Relaxed structures: Sc2SbBi

The amount of P in Sc2SbBi was varied, by putting it in place of one Sb atom in cells of 32 and 16 atoms. In each cell the atoms and the lattice relaxed.

Sc2SbBi (P63/mmc), relaxed in SG4 (VASP):
{"group": "P6_3/mmc", "cell": {"a": 4.15, "c": 13.694}, "sites": [["Bi", "2c", "1/3", "2/3", 0.25], ["Sb", "2a", 0, 0, 0], ["Sc", "4f", "1/3", "2/3", 0.6192]]}

Sc2SbBi (P63/mmc), relaxed in revTPSS (VASP):
{"group": "P6_3/mmc", "cell": {"a": 4.178, "c": 13.771}, "sites": [["Bi", "2c", "1/3", "2/3", 0.25], ["Sb", "2a", 0, 0, 0], ["Sc", "4f", "1/3", "2/3", 0.6193]]}

Sc2SbBi (P63/mmc), relaxed in HSE06 (our DFT code):
{"group": "P6_3/mmc", "cell": {"a": 4.203, "c": 13.771}, "sites": [["Bi", "2c", "1/3", "2/3", 0.25], ["Sb", "2a", 0, 0, 0], ["Sc", "4f", "1/3", "2/3", 0.6199]]}

Sc2SbBi (P63/mmc), relaxed in HSE03 (our DFT code):
{"group": "P6_3/mmc", "cell": {"a": 4.205, "c": 13.784}, "sites": [["Bi", "2c", "1/3", "2/3", 0.25], ["Sb", "2a", 0, 0, 0], ["Sc", "4f", "1/3", "2/3", 0.6198]]}

P substituting for Sb in Sc2SbBi (P63/mmc), 12.5% P, relaxed in r2SCAN (our DFT code):
{"group": "P-3m1", "cell": {"a": 8.367, "c": 13.74}, "sites": [["Bi", "2d", "1/3", "2/3", 0.7577], ["Bi", "6i", 0.1665, 0.333, 0.2489], ["P", "1a", 0, 0, 0], ["Sb", "1b", 0, 0, 0.5], ["Sb", "3e", 0, 0.5, 0], ["Sb", "3f", 0, 0.5, 0.5], ["Sc", "2d", "1/3", "2/3", 0.1183], ["Sc", "2d", "1/3", "2/3", 0.3791], ["Sc", "6i", 0.1575, 0.3149, 0.8867], ["Sc", "6i", 0.1682, 0.3363, 0.6216]]}

P substituting for Sb in Sc2SbBi (P63/mmc), 12.5% P, relaxed in PBEsol (our DFT code):
{"group": "P-3m1", "cell": {"a": 8.258, "c": 13.586}, "sites": [["Bi", "2d", "1/3", "2/3", 0.759], ["Bi", "6i", 0.1667, 0.3334, 0.249], ["P", "1a", 0, 0, 0], ["Sb", "1b", 0, 0, 0.5], ["Sb", "3e", 0, 0.5, 0], ["Sb", "3f", 0, 0.5, 0.5], ["Sc", "2d", "1/3", "2/3", 0.1178], ["Sc", "2d", "1/3", "2/3", 0.3796], ["Sc", "6i", 0.1565, 0.313, 0.888], ["Sc", "6i", 0.1683, 0.3367, 0.6213]]}

P substituting for Sb in Sc2SbBi (P63/mmc), 12.5% P, relaxed in SG4 (VASP):
{"group": "P-3m1", "cell": {"a": 8.247, "c": 13.606}, "sites": [["Bi", "2d", "1/3", "2/3", 0.7596], ["Bi", "6i", 0.1668, 0.3336, 0.2491], ["P", "1a", 0, 0, 0], ["Sb", "1b", 0, 0, 0.5], ["Sb", "3e", 0, 0.5, 0], ["Sb", "3f", 0, 0.5, 0.5], ["Sc", "2d", "1/3", "2/3", 0.1177], ["Sc", "2d", "1/3", "2/3", 0.3797], ["Sc", "6i", 0.1561, 0.3122, 0.8882], ["Sc", "6i", 0.1685, 0.3369, 0.6213]]}

P substituting for Sb in Sc2SbBi (P63/mmc), 12.5% P, relaxed in HSE06 (our DFT code):
{"group": "P-3m1", "cell": {"a": 8.35, "c": 13.701}, "sites": [["Bi", "2d", "1/3", "2/3", 0.758], ["Bi", "6i", 0.1666, 0.3331, 0.249], ["P", "1a", 0, 0, 0], ["Sb", "1b", 0, 0, 0.5], ["Sb", "3e", 0, 0.5, 0], ["Sb", "3f", 0, 0.5, 0.5], ["Sc", "2d", "1/3", "2/3", 0.1186], ["Sc", "2d", "1/3", "2/3", 0.379], ["Sc", "6i", 0.1576, 0.3152, 0.8863], ["Sc", "6i", 0.1683, 0.3365, 0.6218]]}

P substituting for Sb in Sc2SbBi (P63/mmc), 12.5% P, relaxed in HSE03 (our DFT code):
{"group": "P-3m1", "cell": {"a": 8.356, "c": 13.711}, "sites": [["Bi", "2d", "1/3", "2/3", 0.7581], ["Bi", "6i", 0.1666, 0.3331, 0.249], ["P", "1a", 0, 0, 0], ["Sb", "1b", 0, 0, 0.5], ["Sb", "3e", 0, 0.5, 0], ["Sb", "3f", 0, 0.5, 0.5], ["Sc", "2d", "1/3", "2/3", 0.1184], ["Sc", "2d", "1/3", "2/3", 0.379], ["Sc", "6i", 0.1574, 0.3148, 0.8865], ["Sc", "6i", 0.1683, 0.3366, 0.6217]]}

P substituting for Sb in Sc2SbBi (P63/mmc), 25% P, relaxed in r2SCAN (our DFT code):
16
Lattice="4.1458 0 0 -2.0729 3.5903 0 0 0 27.439" pbc="T T T"
P 0 0 0
Sc 2.073 1.197 1.365
Bi 0 2.394 3.223
Sc 2.073 1.197 5.024
Sb 0 0 6.718
Sc 0 2.394 8.392
Bi 2.073 1.197 10.217
Sc 0 2.394 12.038
Sb 0 0 13.72
Sc 2.073 1.197 15.401
Bi 0 2.394 17.222
Sc 2.073 1.197 19.047
Sb 0 0 20.721
Sc 0 2.394 22.415
Bi 2.073 1.197 24.216
Sc 0 2.394 26.074

P substituting for Sb in Sc2SbBi (P63/mmc), 25% P, relaxed in PBEsol (our DFT code):
16
Lattice="4.0853 0 0 -2.0426 3.538 0 0 0 27.2033" pbc="T T T"
P 0 0 0
Sc 2.043 1.179 1.324
Bi 0 2.359 3.184
Sc 2.043 1.179 4.982
Sb 0 0 6.654
Sc 0 2.359 8.313
Bi 2.043 1.179 10.127
Sc 0 2.359 11.943
Sb 0 0 13.602
Sc 2.043 1.179 15.26
Bi 0 2.359 17.076
Sc 2.043 1.179 18.89
Sb 0 0 20.549
Sc 0 2.359 22.221
Bi 2.043 1.179 24.019
Sc 0 2.359 25.879

P substituting for Sb in Sc2SbBi (P63/mmc), 25% P, relaxed in SG4 (VASP):
16
Lattice="4.0781 0 0 -2.039 3.5317 0 0 0 27.2643" pbc="T T T"
P 0 0 0
Sc 2.039 1.177 1.321
Bi 0 2.354 3.186
Sc 2.039 1.177 4.992
Sb 0 0 6.666
Sc 0 2.354 8.329
Bi 2.039 1.177 10.149
Sc 0 2.354 11.969
Sb 0 0 13.632
Sc 2.039 1.177 15.295
Bi 0 2.354 17.116
Sc 2.039 1.177 18.935
Sb 0 0 20.599
Sc 0 2.354 22.273
Bi 2.039 1.177 24.079
Sc 0 2.354 25.944

P substituting for Sb in Sc2SbBi (P63/mmc), 25% P, relaxed in revTPSS (VASP):
16
Lattice="4.1103 0 0 -2.0551 3.5596 0 0 0 27.3952" pbc="T T T"
P 0 0 0
Sc 2.055 1.187 1.344
Bi 0 2.373 3.214
Sc 2.055 1.187 5.024
Sb 0 0 6.705
Sc 0 2.373 8.375
Bi 2.055 1.187 10.201
Sc 0 2.373 12.028
Sb 0 0 13.698
Sc 2.055 1.187 15.367
Bi 0 2.373 17.194
Sc 2.055 1.187 19.02
Sb 0 0 20.69
Sc 0 2.373 22.371
Bi 2.055 1.187 24.182
Sc 0 2.373 26.051

P substituting for Sb in Sc2SbBi (P63/mmc), 25% P, relaxed in HSE06 (our DFT code):
16
Lattice="4.1375 0 0 -2.0688 3.5832 0 0 0 27.3679" pbc="T T T"
P 0 0 0
Sc 2.069 1.194 1.369
Bi 0 2.389 3.213
Sc 2.069 1.194 5.007
Sb 0 0 6.7
Sc 0 2.389 8.371
Bi 2.069 1.194 10.19
Sc 0 2.389 12.002
Sb 0 0 13.684
Sc 2.069 1.194 15.366
Bi 0 2.389 17.178
Sc 2.069 1.194 18.996
Sb 0 0 20.668
Sc 0 2.389 22.361
Bi 2.069 1.194 24.155
Sc 0 2.389 25.999

P substituting for Sb in Sc2SbBi (P63/mmc), 25% P, relaxed in HSE03 (our DFT code):
16
Lattice="4.1403 0 0 -2.0702 3.5856 0 0 0 27.3839" pbc="T T T"
P 0 0 0
Sc 2.07 1.195 1.365
Bi 0 2.39 3.214
Sc 2.07 1.195 5.009
Sb 0 0 6.703
Sc 0 2.39 8.375
Bi 2.07 1.195 10.196
Sc 0 2.39 12.011
Sb 0 0 13.692
Sc 2.07 1.195 15.373
Bi 0 2.39 17.188
Sc 2.07 1.195 19.009
Sb 0 0 20.681
Sc 0 2.39 22.374
Bi 2.07 1.195 24.17
Sc 0 2.39 26.019
